Relaxed point defects in VLuO4 (I41/a)

Each is one defect in a periodic cell, named by the atoms that it adds and removes. Nearby atoms may have rearranged, and its site needn't be the most stable one. Unless it was free, the lattice is the bulk crystal's, which may come from another functional.

O in place of one V atom (Lu10O41V9, charge +3, atomic moments summing to 1.7 μB), loosely relaxed in r2SCAN:
60
Lattice="7.4544 2.4848 -5.4959 -2.4848 7.4544 -5.4959 7.4544 2.4848 5.4959" pbc="T T T"
O 6.434 9.901 -8.444
O 7.627 10.196 -7.923
O 6.856 7.492 -7.805
V 7.489 6.183 -6.876
Lu 5.053 8.599 -6.854
O 6.128 5.538 -6.016
O 8.787 6.905 -5.96
O 3.692 6.973 -6.045
O 6.543 3.052 -5.073
O 8.395 4.415 -5.071
O 1.142 7.943 -5.082
O 6.194 7.952 -5.052
O 8.731 9.473 -5.095
O 3.853 4.476 -5.02
O 3.742 9.375 -4.989
O 7.42 3.787 -4.351
Lu 0.15 6.044 -4.288
Lu 4.83 6.402 -4.239
V 7.462 8.729 -4.166
V 2.616 3.712 -4.126
Lu 9.889 6.214 -4.109
V 2.387 8.707 -4.139
Lu 10.029 11.155 -4.097
O 8.127 7.411 -3.26
O 3.382 2.483 -3.215
O 1.886 4.96 -3.214
O 2.986 7.403 -3.168
O 6.708 9.977 -3.245
O 11.785 9.986 -3.24
O 5.79 4.954 -2.838
O 10.707 7.425 -2.356
O 9.169 9.927 -2.379
O 5.896 2.316 -2.251
O 0.797 2.459 -2.321
O 4.404 5.023 -2.286
O 8.954 5.102 -2.261
O 5.575 7.512 -2.343
Lu 7.24 6.29 -1.458
V 9.918 8.668 -1.469
Lu 2.493 1.201 -1.437
V 5.14 3.569 -1.359
Lu 12.446 6.285 -1.428
Lu 2.531 6.203 -1.257
V 4.952 8.769 -1.346
V 9.623 4.204 -0.974
O 8.71 7.824 -0.556
O 3.736 2.962 -0.546
O 11.256 4.511 -0.517
O 6.327 9.395 -0.511
O 8.617 2.94 -0.404
O 6.256 4.409 -0.387
O 3.693 7.993 -0.428
O 8.827 5.323 0.373
O 6.284 6.911 0.431
O 3.704 5.443 0.468
Lu 7.428 3.674 1.427
V 4.994 6.188 1.353
O 4.13 2.52 2.253
O 5.745 4.952 2.274
O 6.662 2.548 3.23

O in place of one V atom (Lu10O41V9, charge -1, atomic moments summing to 1.8 μB), loosely relaxed in r2SCAN:
60
Lattice="7.4544 2.4848 -5.4959 -2.4848 7.4544 -5.4959 7.4544 2.4848 5.4959" pbc="T T T"
O 6.093 9.881 -8.405
O 8.262 9.857 -7.764
O 6.781 7.347 -7.703
Lu 5.051 8.653 -6.849
V 7.536 6.082 -6.74
O 6.081 5.436 -6.022
O 3.711 6.976 -5.96
O 8.79 7.124 -6.006
O 8.661 4.856 -5.372
O 3.696 4.468 -5.079
O 6.18 7.913 -5.008
O 1.179 7.952 -5.034
O 3.782 9.454 -5.008
O 8.755 9.476 -4.962
O 6.077 3.063 -4.881
Lu 4.905 6.204 -4.178
Lu 9.899 6.224 -4.192
V 2.471 8.712 -4.157
V 2.462 3.717 -4.134
O 7.051 3.771 -4.144
Lu 0.016 6.177 -4.113
V 7.456 8.705 -4.129
Lu 9.958 11.176 -4.073
O 6.459 4.79 -3.356
O 1.781 5.038 -3.273
O 3.264 2.455 -3.234
O 8.174 7.406 -3.238
O 3.235 7.461 -3.236
O 6.674 9.93 -3.186
O 11.724 9.99 -3.203
O 0.762 2.486 -2.388
O 4.204 5.02 -2.283
O 9.125 5.043 -2.316
O 5.701 7.388 -2.251
O 10.681 7.448 -2.303
O 9.178 9.97 -2.283
O 5.782 2.362 -2.245
V 5.027 3.715 -1.461
V 9.857 3.707 -1.475
Lu 2.444 1.283 -1.359
Lu 2.528 6.25 -1.373
Lu 7.457 6.218 -1.396
Lu 12.378 6.21 -1.398
V 4.99 8.722 -1.372
V 9.917 8.7 -1.386
O 11.158 4.446 -0.573
O 3.784 2.993 -0.505
O 6.279 4.474 -0.54
O 8.627 7.94 -0.521
O 3.701 8.029 -0.452
O 8.727 2.973 -0.389
O 6.225 9.478 -0.437
O 3.715 5.511 0.472
O 8.64 5.474 0.455
O 6.257 6.947 0.479
Lu 7.451 3.725 1.364
V 4.99 6.205 1.392
O 4.188 2.515 2.239
O 5.694 4.868 2.225
O 6.697 2.548 3.252

O in place of one V atom (Lu10O41V9, charge -3), loosely relaxed in r2SCAN:
60
Lattice="7.4544 2.4848 -5.4959 -2.4848 7.4544 -5.4959 7.4544 2.4848 5.4959" pbc="T T T"
O 6.158 9.91 -8.27
O 8.496 9.958 -7.864
O 6.813 7.304 -7.671
Lu 5.105 8.661 -6.863
V 7.606 5.997 -6.671
O 6.105 5.406 -6.018
O 3.737 6.966 -5.972
O 8.708 7.264 -5.944
O 3.632 4.495 -5.1
O 6.137 7.906 -4.973
O 1.208 7.968 -5.047
O 3.761 9.442 -4.992
O 5.857 3.042 -4.919
O 8.776 9.53 -4.938
Lu 9.888 6.233 -4.265
O 6.899 3.75 -4.178
Lu 4.917 6.177 -4.173
V 7.467 8.701 -4.169
V 2.434 3.706 -4.142
V 2.472 8.696 -4.11
Lu 9.981 11.169 -4.074
Lu -0.005 6.228 -3.97
O 3.285 2.457 -3.267
O 1.776 5.015 -3.252
O 8.17 7.415 -3.251
O 3.349 7.457 -3.256
O 6.275 4.668 -3.243
O 6.69 9.894 -3.169
O 11.75 9.998 -3.196
O 0.794 2.472 -2.432
O 9.07 5.048 -2.376
O 4.177 5.095 -2.257
O 10.658 7.452 -2.298
O 9.191 9.962 -2.261
O 5.786 2.301 -2.224
O 5.747 7.389 -2.212
V 9.73 3.596 -1.629
V 5.092 3.749 -1.549
Lu 2.471 1.312 -1.365
Lu 7.472 6.222 -1.386
Lu 12.322 6.151 -1.39
Lu 2.538 6.285 -1.363
V 5.02 8.728 -1.362
V 9.915 8.693 -1.357
O 11.061 4.425 -0.694
O 3.811 3.053 -0.598
O 6.295 4.471 -0.535
O 8.606 7.953 -0.495
O 3.74 8.023 -0.444
O 6.223 9.493 -0.408
O 8.752 2.936 -0.327
O 1.274 2.427 0.021
O 3.727 5.532 0.506
O 8.609 5.466 0.456
O 6.279 6.945 0.51
Lu 7.454 3.696 1.369
V 5.02 6.201 1.421
O 4.195 2.579 2.175
O 5.701 4.846 2.237
O 6.697 2.541 3.255

O in place of one V atom (Lu10O41V9, charge -5), loosely relaxed in r2SCAN:
60
Lattice="7.4544 2.4848 -5.4959 -2.4848 7.4544 -5.4959 7.4544 2.4848 5.4959" pbc="T T T"
O 6.076 9.899 -8.091
O 8.445 10.015 -7.879
O 6.644 7.361 -7.62
V 7.42 6.106 -6.768
Lu 4.966 8.672 -6.807
O 3.782 6.893 -5.993
O 8.658 7.033 -5.961
O 6.14 5.331 -5.89
O 1.379 7.99 -5.155
O 3.684 4.439 -5.052
O 3.785 9.447 -5.008
O 8.678 9.391 -4.993
O 6.108 7.894 -4.942
Lu 9.954 11.166 -4.288
O 9.048 3.952 -4.246
V 2.414 3.787 -4.065
Lu 9.777 6.063 -4.093
Lu -0.102 6.545 -4.09
V 2.523 8.708 -4.093
V 7.386 8.702 -4.093
Lu 4.964 6.124 -4.025
O 3.236 2.397 -3.358
O 1.57 5.118 -3.321
O 3.293 7.39 -3.297
O 8.093 7.379 -3.214
O 11.671 9.946 -3.212
O 6.697 9.997 -3.192
O 6.297 5.01 -2.802
O 5.812 2.386 -2.378
O 0.785 2.525 -2.366
O 3.907 4.929 -2.41
O 9.228 9.922 -2.356
O 10.618 7.367 -2.254
O 5.585 7.603 -2.104
O 9.048 5.134 -2.043
V 5.201 3.85 -1.658
Lu 2.651 1.317 -1.501
V 9.667 3.607 -1.522
Lu 2.426 6.177 -1.405
V 9.93 8.672 -1.378
Lu 12.349 6.075 -1.349
Lu 7.265 6.301 -1.309
V 4.811 8.924 -1.138
O 3.907 3.05 -0.75
O 11.084 4.345 -0.617
O 8.608 8.005 -0.508
O 6.304 9.546 -0.524
O 3.685 7.657 -0.427
O 6.183 4.525 -0.343
O 8.687 2.96 -0.223
O 1.411 2.201 -0.009
O 13.658 5.05 0.08
O 8.6 5.542 0.541
O 3.612 5.342 0.581
O 6.232 7.046 0.581
Lu 7.417 3.779 1.406
V 4.912 6.187 1.355
O 4.18 2.586 2.187
O 5.678 4.968 2.329
O 6.627 2.494 3.099

O in place of one V atom (Lu10O41V9, charge +2, atomic moments summing to 0.9 μB), loosely relaxed in r2SCAN:
60
Lattice="7.4544 2.4848 -5.4959 -2.4848 7.4544 -5.4959 7.4544 2.4848 5.4959" pbc="T T T"
O 6.552 9.938 -8.31
O 6.814 7.41 -7.814
O 7.935 9.959 -7.765
V 7.465 6.152 -6.85
Lu 5.106 8.641 -6.885
O 3.711 7.002 -6.056
O 6.104 5.501 -5.997
O 8.765 6.907 -5.959
O 6.524 3.053 -5.054
O 8.364 4.428 -5.069
O 3.813 4.471 -5.054
O 1.143 7.969 -5.059
O 6.193 7.952 -5.063
O 3.736 9.409 -5.007
O 8.733 9.46 -5.038
O 7.446 3.743 -4.333
Lu 4.829 6.379 -4.25
V 2.55 3.702 -4.162
Lu 0.106 6.085 -4.245
Lu 9.888 6.228 -4.116
V 2.409 8.722 -4.14
V 7.445 8.72 -4.141
Lu 9.996 11.177 -4.11
O 8.119 7.395 -3.251
O 11.769 10.011 -3.26
O 3.344 2.474 -3.235
O 1.864 4.981 -3.228
O 3.052 7.42 -3.194
O 6.691 9.964 -3.219
O 5.802 4.963 -2.824
O 10.691 7.45 -2.367
O 9.17 9.955 -2.365
O 5.902 2.332 -2.26
O 0.784 2.439 -2.296
O 4.407 5.039 -2.289
O 8.995 5.112 -2.275
O 5.607 7.509 -2.329
V 9.923 8.697 -1.456
Lu 2.495 1.208 -1.433
V 5.133 3.581 -1.369
Lu 7.315 6.273 -1.406
Lu 12.405 6.269 -1.435
V 4.951 8.763 -1.355
V 9.732 3.932 -1.268
Lu 2.461 6.224 -1.295
O 3.724 2.976 -0.561
O 11.213 4.486 -0.552
O 8.689 7.898 -0.547
O 3.668 8.001 -0.452
O 6.3 9.42 -0.492
O 8.632 2.985 -0.357
O 6.239 4.42 -0.385
O 8.758 5.402 0.391
O 3.683 5.463 0.447
O 6.258 6.931 0.43
V 4.972 6.199 1.343
Lu 7.442 3.72 1.423
O 4.134 2.541 2.244
O 5.719 4.953 2.263
O 6.657 2.547 3.226

O in place of one V atom (Lu10O41V9, charge +4, atomic moments summing to 2.6 μB), loosely relaxed in r2SCAN:
60
Lattice="7.4544 2.4848 -5.4959 -2.4848 7.4544 -5.4959 7.4544 2.4848 5.4959" pbc="T T T"
O 6.538 9.935 -8.445
O 6.871 7.485 -7.828
O 7.7 10.197 -7.848
V 7.489 6.181 -6.873
Lu 5.117 8.6 -6.937
O 3.678 7.075 -6.058
O 6.117 5.563 -6.023
O 8.755 6.922 -5.945
O 6.521 3.059 -5.084
O 8.385 4.4 -5.083
O 6.145 8 -5.071
O 8.716 9.486 -5.098
O 3.87 4.513 -5.025
O 1.092 7.916 -5.03
O 7.437 3.751 -4.36
Lu 0.144 5.996 -4.285
Lu 4.813 6.449 -4.292
V 7.439 8.743 -4.182
V 2.643 3.729 -4.126
Lu 9.851 6.226 -4.099
V 2.312 8.704 -4.126
Lu 10.018 11.17 -4.104
O 8.092 7.42 -3.277
O 11.775 9.978 -3.272
O 3.364 2.487 -3.212
O 1.944 4.985 -3.192
O 3.012 7.448 -3.191
O 6.691 9.973 -3.243
O 5.808 4.978 -2.933
O 10.712 7.461 -2.373
O 9.151 9.937 -2.378
O 0.792 2.457 -2.315
O 4.666 4.722 -2.299
O 8.97 5.117 -2.255
O 5.542 7.435 -2.338
O 5.911 2.34 -2.249
V 9.932 8.701 -1.476
Lu 2.446 1.174 -1.427
Lu 7.291 6.319 -1.438
Lu 12.453 6.288 -1.423
V 4.928 8.739 -1.379
Lu 2.495 6.209 -1.253
V 5.275 3.235 -0.952
V 9.625 4.223 -0.961
O 8.729 7.847 -0.562
O 3.646 2.909 -0.47
O 11.254 4.542 -0.482
O 6.298 9.357 -0.529
O 8.602 2.962 -0.407
O 6.31 4.494 -0.409
O 3.665 7.995 -0.448
O 6.073 2.106 0.394
O 3.714 5.418 0.402
O 8.831 5.358 0.383
O 6.276 6.914 0.432
V 4.983 6.173 1.321
Lu 7.45 3.732 1.427
O 4.08 2.486 2.29
O 5.726 4.94 2.258
O 6.653 2.525 3.184

O in place of one V atom (Lu10O41V9, charge -2, atomic moments summing to 0.9 μB), loosely relaxed in r2SCAN:
60
Lattice="7.4544 2.4848 -5.4959 -2.4848 7.4544 -5.4959 7.4544 2.4848 5.4959" pbc="T T T"
O 6.056 9.902 -8.366
O 8.394 9.893 -7.78
O 6.791 7.311 -7.685
Lu 5.095 8.676 -6.893
V 7.584 6.032 -6.698
O 6.086 5.415 -6.021
O 3.719 6.981 -5.968
O 8.743 7.214 -5.982
O 8.695 4.874 -5.431
O 3.684 4.476 -5.085
O 6.16 7.91 -4.997
O 1.184 7.959 -5.029
O 3.773 9.459 -5.018
O 8.768 9.502 -4.942
O 6.043 3.073 -4.845
O 7.028 3.768 -4.155
Lu 4.911 6.198 -4.19
Lu 9.865 6.206 -4.239
V 7.459 8.703 -4.15
V 2.45 3.718 -4.137
V 2.478 8.706 -4.149
Lu 9.947 11.171 -4.073
Lu -0.044 6.234 -4.005
O 6.467 4.749 -3.348
O 1.784 5.033 -3.267
O 3.295 7.465 -3.251
O 3.262 2.456 -3.247
O 8.163 7.407 -3.244
O 6.672 9.902 -3.174
O 11.712 9.987 -3.207
O 0.778 2.483 -2.42
O 4.216 5.021 -2.297
O 9.111 5.038 -2.343
O 10.662 7.452 -2.302
O 9.172 9.974 -2.267
O 5.751 2.349 -2.239
O 5.713 7.364 -2.231
V 9.813 3.642 -1.548
V 5.033 3.716 -1.466
Lu 7.478 6.224 -1.383
Lu 12.342 6.193 -1.41
Lu 2.544 6.257 -1.371
V 5 8.717 -1.375
V 9.91 8.702 -1.372
Lu 2.43 1.297 -1.343
O 11.119 4.446 -0.616
O 6.297 4.475 -0.552
O 3.788 3.01 -0.515
O 8.616 7.959 -0.499
O 8.756 2.949 -0.356
O 3.71 8.039 -0.446
O 6.21 9.472 -0.424
O 3.729 5.512 0.473
O 8.629 5.475 0.453
O 6.26 6.947 0.497
Lu 7.457 3.717 1.359
V 4.998 6.201 1.406
O 4.194 2.533 2.212
O 5.692 4.849 2.223
O 6.695 2.55 3.261

O in place of one V atom (Lu10O41V9, charge -4, atomic moments summing to 0.9 μB), loosely relaxed in r2SCAN:
60
Lattice="7.4544 2.4848 -5.4959 -2.4848 7.4544 -5.4959 7.4544 2.4848 5.4959" pbc="T T T"
O 5.95 9.929 -8.266
O 8.357 9.952 -7.858
O 6.658 7.442 -7.684
Lu 4.953 8.719 -6.86
V 7.386 6.156 -6.823
O 3.812 6.903 -6.013
O 8.669 6.928 -5.951
O 6.173 5.376 -5.885
O 8.83 4.553 -5.162
O 1.453 7.948 -5.21
O 3.714 4.447 -5.045
O 6.13 7.922 -4.974
O 8.668 9.378 -5.015
O 3.818 9.455 -5.017
Lu 9.949 11.176 -4.286
O 9.409 3.773 -4.205
V 2.429 3.77 -4.097
Lu 9.889 6.198 -4.086
Lu -0.101 6.399 -4.08
V 2.545 8.714 -4.13
V 7.387 8.706 -4.088
Lu 4.982 6.151 -3.998
O 3.214 2.402 -3.345
O 1.58 5.047 -3.28
O 3.259 7.4 -3.289
O 8.103 7.387 -3.216
O 6.692 10.029 -3.227
O 11.661 9.969 -3.23
O 6.286 4.966 -2.795
O 3.909 4.953 -2.385
O 9.194 9.92 -2.351
O 5.712 2.38 -2.326
O 0.761 2.451 -2.261
O 10.63 7.398 -2.251
O 9.045 5.159 -2.142
O 5.596 7.605 -2.132
V 9.68 3.65 -1.566
V 5.144 3.861 -1.619
Lu 2.616 1.311 -1.463
Lu 2.404 6.177 -1.401
V 9.924 8.697 -1.357
Lu 12.378 6.1 -1.345
Lu 7.267 6.273 -1.338
V 4.808 8.919 -1.152
O 3.795 3.072 -0.677
O 11.043 4.377 -0.636
O 3.657 7.683 -0.46
O 8.628 7.974 -0.481
O 6.305 9.54 -0.518
O 8.657 2.988 -0.333
O 6.134 4.532 -0.318
O 13.649 5.07 0.093
O 8.593 5.518 0.535
O 3.61 5.393 0.574
O 6.222 7.044 0.559
Lu 7.422 3.774 1.402
V 4.919 6.208 1.364
O 4.21 2.579 2.186
O 5.698 5.007 2.352
O 6.637 2.503 3.105

Lu in place of one O atom (Lu11O39V10, charge +3, atomic moments summing to 1.9 μB), loosely relaxed in r2SCAN:
60
Lattice="7.4544 2.4848 -5.4959 -2.4848 7.4544 -5.4959 7.4544 2.4848 5.4959" pbc="T T T"
O 5.818 9.95 -8.671
O 6.588 7.544 -7.753
O 8.267 9.806 -7.735
V 7.496 6.259 -6.979
Lu 4.885 8.649 -6.892
O 3.727 6.915 -5.989
O 8.84 6.942 -5.864
O 6.303 5.625 -5.696
O 3.652 4.412 -5.087
O 6.218 2.936 -4.993
O 6.224 8.114 -5.004
O 8.733 4.581 -4.883
O 1.242 7.886 -4.949
O 8.781 9.332 -4.858
O 3.73 9.392 -4.946
V 7.095 9.605 -4.878
Lu 4.707 6.043 -4.16
Lu 10.449 6.119 -4.179
V 2.44 3.64 -4.082
V 7.476 3.676 -4.075
Lu 0.006 6.151 -4.073
Lu 7.582 6.681 -4.145
V 2.533 8.566 -4.057
Lu 9.91 11.19 -4.125
O 6.653 10.2 -3.377
O 11.594 10.034 -3.234
O 3.258 2.47 -3.149
O 1.678 4.878 -3.138
O 6.67 4.962 -3.15
O 3.319 7.347 -3.143
O 10.335 7.611 -2.538
O 5.784 2.469 -2.352
O 9.116 5.366 -2.392
O 6.096 7.397 -2.393
O 4.192 4.962 -2.277
O 0.674 2.309 -2.183
O 9.08 10.032 -2.209
V 10.11 3.914 -1.778
V 5.093 8.595 -1.459
V 4.987 3.682 -1.436
V 9.805 8.732 -1.371
Lu 2.424 1.238 -1.338
Lu 2.509 6.166 -1.318
Lu 12.495 6.13 -1.213
Lu 7.421 6.038 -1.087
O 8.71 3.047 -0.6
O 3.798 2.841 -0.511
O 3.861 7.87 -0.521
O 8.577 7.877 -0.483
O 6.228 9.429 -0.466
O 6.184 4.371 -0.405
O 11.223 4.435 -0.441
O 3.801 5.466 0.424
O 8.601 5.327 0.615
O 6.256 6.88 0.613
Lu 7.225 3.789 1.524
V 4.912 6.243 1.472
O 5.502 4.882 2.431
O 4.192 2.309 2.496
O 6.723 2.418 3.243

Lu in place of one O atom (Lu11O39V10, charge +5), loosely relaxed in r2SCAN:
60
Lattice="7.4544 2.4848 -5.4959 -2.4848 7.4544 -5.4959 7.4544 2.4848 5.4959" pbc="T T T"
O 5.804 9.948 -8.671
O 8.3 9.822 -7.771
O 6.635 7.5 -7.735
V 7.451 6.271 -6.862
Lu 4.853 8.599 -6.914
O 3.729 6.759 -6.144
O 8.727 6.956 -5.852
O 6.265 5.542 -5.844
O 3.686 4.368 -5.113
O 6.216 8.077 -4.983
O 3.755 9.361 -4.966
O 6.253 2.998 -4.921
O 8.821 4.561 -4.915
O 1.29 7.898 -4.931
V 7.024 9.621 -4.86
O 8.696 9.34 -4.838
Lu 4.795 6.03 -4.198
Lu 10.52 6.017 -4.164
V 2.454 3.665 -4.086
V 7.552 3.748 -4.057
Lu 0.009 6.168 -4.084
Lu 9.951 11.194 -4.068
V 2.579 8.537 -4.034
Lu 7.779 7.068 -3.861
O 6.584 10.257 -3.379
O 3.255 2.472 -3.169
O 1.723 4.926 -3.153
O 6.828 5.163 -3.204
O 3.398 7.317 -3.152
O 11.547 9.928 -3.211
O 9.684 7.597 -2.83
O 5.812 2.472 -2.348
O 4.264 4.961 -2.328
O 9.257 5.155 -2.329
O 6.151 7.478 -2.309
O 0.604 2.46 -2.241
O 9.037 10.099 -2.163
V 10.198 3.86 -1.663
V 9.714 8.714 -1.456
Lu 2.371 1.286 -1.352
V 4.987 3.674 -1.449
Lu 2.557 6.144 -1.368
V 5.103 8.622 -1.4
Lu 12.588 6.111 -1.174
Lu 7.444 6.003 -1.057
O 8.754 3.044 -0.671
O 3.767 2.852 -0.56
O 3.858 7.872 -0.47
O 6.177 4.37 -0.402
O 11.229 4.378 -0.421
O 8.581 7.896 -0.448
O 6.244 9.446 -0.424
O 3.734 5.416 0.368
O 8.626 5.308 0.618
O 6.276 6.835 0.644
V 4.861 6.209 1.387
Lu 7.147 3.831 1.532
O 5.274 4.808 2.391
O 4.254 2.252 2.571
O 6.761 2.457 3.278

Lu in place of one O atom (Lu11O39V10, charge +4, atomic moments summing to 0.9 μB), loosely relaxed in r2SCAN:
60
Lattice="7.4544 2.4848 -5.4959 -2.4848 7.4544 -5.4959 7.4544 2.4848 5.4959" pbc="T T T"
O 5.746 9.804 -8.795
O 8.209 9.753 -7.758
O 6.693 7.403 -7.692
Lu 4.916 8.618 -6.957
V 7.449 6.246 -6.668
O 3.827 6.875 -5.996
O 6.173 5.473 -5.826
O 8.644 6.97 -5.552
O 6.408 8.276 -5.172
V 7.075 9.866 -5.193
O 3.652 4.49 -5.076
O 1.412 7.656 -5.054
O 6.194 2.953 -5.01
O 8.812 4.368 -4.997
O 8.801 9.488 -4.954
O 3.799 9.343 -4.935
Lu 10.2 6.009 -4.216
V 2.464 3.672 -4.08
V 7.501 3.67 -4.112
Lu -0.012 6.05 -4.113
V 2.583 8.502 -4.097
Lu 9.983 11.231 -4.129
Lu 4.982 6.083 -4.049
O 6.678 10.214 -3.526
Lu 7.985 8.157 -3.352
O 3.292 2.484 -3.157
O 6.764 4.926 -3.157
O 11.577 9.957 -3.231
O 1.743 4.922 -3.134
O 3.41 7.357 -3.104
O 10.124 7.642 -2.546
O 9.198 5.291 -2.368
O 6.109 7.421 -2.428
O 5.758 2.402 -2.295
O 4.255 4.958 -2.248
O 8.945 9.849 -2.232
O 0.664 2.492 -2.123
V 10.193 3.903 -1.812
V 5.037 8.59 -1.468
Lu 2.394 1.24 -1.393
V 4.938 3.617 -1.4
Lu 2.516 6.146 -1.34
Lu 12.452 6.162 -1.206
V 9.832 8.702 -1.199
Lu 7.418 5.827 -1.148
O 8.556 3.208 -0.875
O 6.274 9.335 -0.562
O 3.735 2.768 -0.489
O 11.169 4.463 -0.456
O 8.514 7.746 -0.54
O 3.852 7.847 -0.494
O 6.102 4.295 -0.331
O 3.673 5.384 0.425
O 6.225 6.771 0.594
O 8.61 5.314 0.66
V 4.843 6.164 1.417
Lu 7.175 3.843 1.595
O 4.154 2.207 2.42
O 5.392 4.845 2.43
O 6.72 2.478 3.286

Lu in place of one V atom (Lu11O40V9, charge -1, atomic moments summing to 0.9 μB), loosely relaxed in r2SCAN:
60
Lattice="7.4544 2.4848 -5.4959 -2.4848 7.4544 -5.4959 7.4544 2.4848 5.4959" pbc="T T T"
O 5.962 9.711 -8.523
O 8.291 9.859 -7.764
O 6.714 7.289 -7.673
Lu 5.017 8.651 -6.878
V 7.522 6.095 -6.75
O 3.777 6.937 -5.983
O 8.775 7.042 -5.973
O 6.246 5.307 -5.841
O 3.741 4.483 -5.032
O 1.227 7.943 -5.032
O 6.181 7.914 -4.997
O 3.791 9.434 -5.035
O 8.709 9.436 -5.009
Lu 9.981 6.256 -4.16
Lu 9.896 11.139 -4.157
V 2.472 3.715 -4.146
Lu 7.454 3.728 -4.114
Lu 0.04 6.179 -4.081
Lu 4.929 6.248 -4.082
V 2.496 8.711 -4.147
V 7.437 8.706 -4.102
O 3.261 2.456 -3.25
O 1.742 4.982 -3.234
O 3.227 7.444 -3.236
O 8.209 7.44 -3.215
O 6.72 10.002 -3.214
O 11.668 9.955 -3.213
O 6.463 5.201 -3.027
O 5.863 2.531 -2.414
O 9.043 4.93 -2.415
O 0.772 2.442 -2.308
O 4.132 5.053 -2.268
O 10.658 7.407 -2.266
O 9.217 9.992 -2.263
O 5.705 7.618 -2.182
V 9.83 3.653 -1.5
V 5.076 3.805 -1.497
Lu 2.538 1.293 -1.372
Lu 2.484 6.215 -1.367
Lu 12.367 6.164 -1.372
Lu 7.406 6.26 -1.38
V 9.939 8.699 -1.374
V 4.903 8.815 -1.259
O 3.885 2.994 -0.567
O 11.017 4.468 -0.569
O 3.645 7.878 -0.479
O 8.644 7.977 -0.488
O 8.656 2.951 -0.444
O 6.247 4.509 -0.442
O 6.175 9.604 -0.347
O 1.464 2.242 0.272
O 13.439 5.217 0.275
O 3.713 5.48 0.486
O 8.632 5.477 0.462
O 6.242 6.997 0.501
Lu 7.453 3.73 1.368
V 4.985 6.205 1.396
O 4.193 2.515 2.247
O 5.704 4.908 2.282
O 6.679 2.532 3.188

V in place of one O atom (Lu10O39V11, charge +1, atomic moments summing to 1.7 μB), loosely relaxed in r2SCAN:
60
Lattice="7.4544 2.4848 -5.4959 -2.4848 7.4544 -5.4959 7.4544 2.4848 5.4959" pbc="T T T"
O 5.785 9.979 -8.595
O 6.615 7.624 -7.813
O 8.235 9.932 -7.733
Lu 4.97 8.696 -6.845
O 6.159 5.443 -6.017
O 3.697 6.979 -5.955
O 8.741 6.99 -6.05
O 6.277 10.317 -5.841
O 6.121 2.984 -4.969
O 3.659 4.472 -5.023
O 8.681 4.615 -4.987
O 6.26 7.773 -4.963
O 1.204 7.95 -4.986
O 3.801 9.404 -4.974
O 8.844 9.42 -4.946
V 7.495 6.239 -4.815
V 2.438 3.669 -4.089
V 7.419 3.669 -4.067
Lu -0.023 6.247 -4.091
Lu 4.748 6.177 -4.083
Lu 10.184 6.179 -4.11
V 2.496 8.68 -4.101
V 7.437 8.863 -4.14
Lu 9.943 11.196 -4.113
O 6.661 5.196 -3.312
O 3.272 2.444 -3.2
O 1.657 4.938 -3.192
O 3.204 7.41 -3.167
O 11.631 9.997 -3.202
O 6.646 9.973 -3.105
O 0.838 2.346 -2.322
O 5.765 2.505 -2.294
O 10.641 7.422 -2.302
O 5.785 7.481 -2.256
O 9.12 9.911 -2.309
O 4.194 4.996 -2.242
O 9.167 5.026 -2.247
V -0.028 3.721 -1.68
V 4.98 3.728 -1.365
V 9.916 3.724 -1.354
V 9.901 8.689 -1.376
Lu 2.461 1.248 -1.335
Lu 2.477 6.217 -1.33
Lu 7.405 6.166 -1.326
Lu 12.429 6.222 -1.319
V 4.989 8.721 -1.334
O 6.274 4.445 -0.472
O 11.19 4.464 -0.458
O 3.721 7.946 -0.455
O 8.59 7.937 -0.542
O 3.757 2.923 -0.444
O 6.18 9.537 -0.356
O 3.795 5.442 0.484
O 8.647 5.414 0.472
O 6.247 6.988 0.48
Lu 7.457 3.705 1.421
V 4.994 6.269 1.417
O 4.287 2.515 2.32
O 5.795 5.033 2.354
O 6.681 2.522 3.277

V in place of one O atom (Lu10O39V11, charge +3, atomic moments summing to 1.8 μB), loosely relaxed in r2SCAN:
60
Lattice="7.4544 2.4848 -5.4959 -2.4848 7.4544 -5.4959 7.4544 2.4848 5.4959" pbc="T T T"
O 5.744 9.982 -8.626
O 6.617 7.658 -7.799
O 8.225 9.957 -7.717
Lu 4.891 8.62 -6.855
O 6.196 5.478 -6.06
O 8.732 7.012 -6.058
O 3.706 6.924 -5.928
O 6.31 10.186 -5.825
O 3.652 4.447 -5.017
O 8.662 4.67 -4.957
O 1.198 7.965 -4.952
O 3.794 9.381 -4.979
O 6.143 3.032 -4.95
V 7.449 6.337 -4.923
O 6.199 7.726 -4.874
O 8.892 9.39 -4.906
V 7.238 9.213 -4.504
V 2.432 3.63 -4.097
V 7.453 3.694 -4.077
Lu 10.249 6.119 -4.115
Lu -0.007 6.238 -4.098
Lu 4.728 6.163 -4.058
V 2.51 8.661 -4.083
Lu 9.967 11.195 -4.086
O 6.774 5.256 -3.368
O 3.282 2.43 -3.205
O 1.618 4.867 -3.172
O 11.62 9.979 -3.192
O 3.2 7.389 -3.142
O 6.643 9.98 -3.139
O 0.842 2.328 -2.34
O 5.789 2.526 -2.311
O 9.183 5.008 -2.262
O 10.547 7.424 -2.341
O 4.224 4.978 -2.242
O 5.79 7.454 -2.193
O 9.163 9.97 -2.227
V 0.012 3.744 -1.762
V 4.981 3.709 -1.357
V 9.958 3.764 -1.351
V 9.879 8.686 -1.353
Lu 2.481 1.224 -1.348
Lu 2.531 6.227 -1.312
Lu 12.434 6.251 -1.317
V 5.001 8.712 -1.308
Lu 7.394 6.156 -1.245
O 3.752 2.896 -0.461
O 6.278 4.425 -0.458
O 11.23 4.465 -0.467
O 8.565 7.927 -0.52
O 3.738 7.947 -0.407
O 6.175 9.567 -0.33
O 8.682 5.306 0.44
O 3.801 5.405 0.468
O 6.255 6.977 0.516
V 4.97 6.264 1.408
Lu 7.358 3.719 1.453
O 4.322 2.518 2.338
O 5.772 5.048 2.375
O 6.687 2.509 3.3
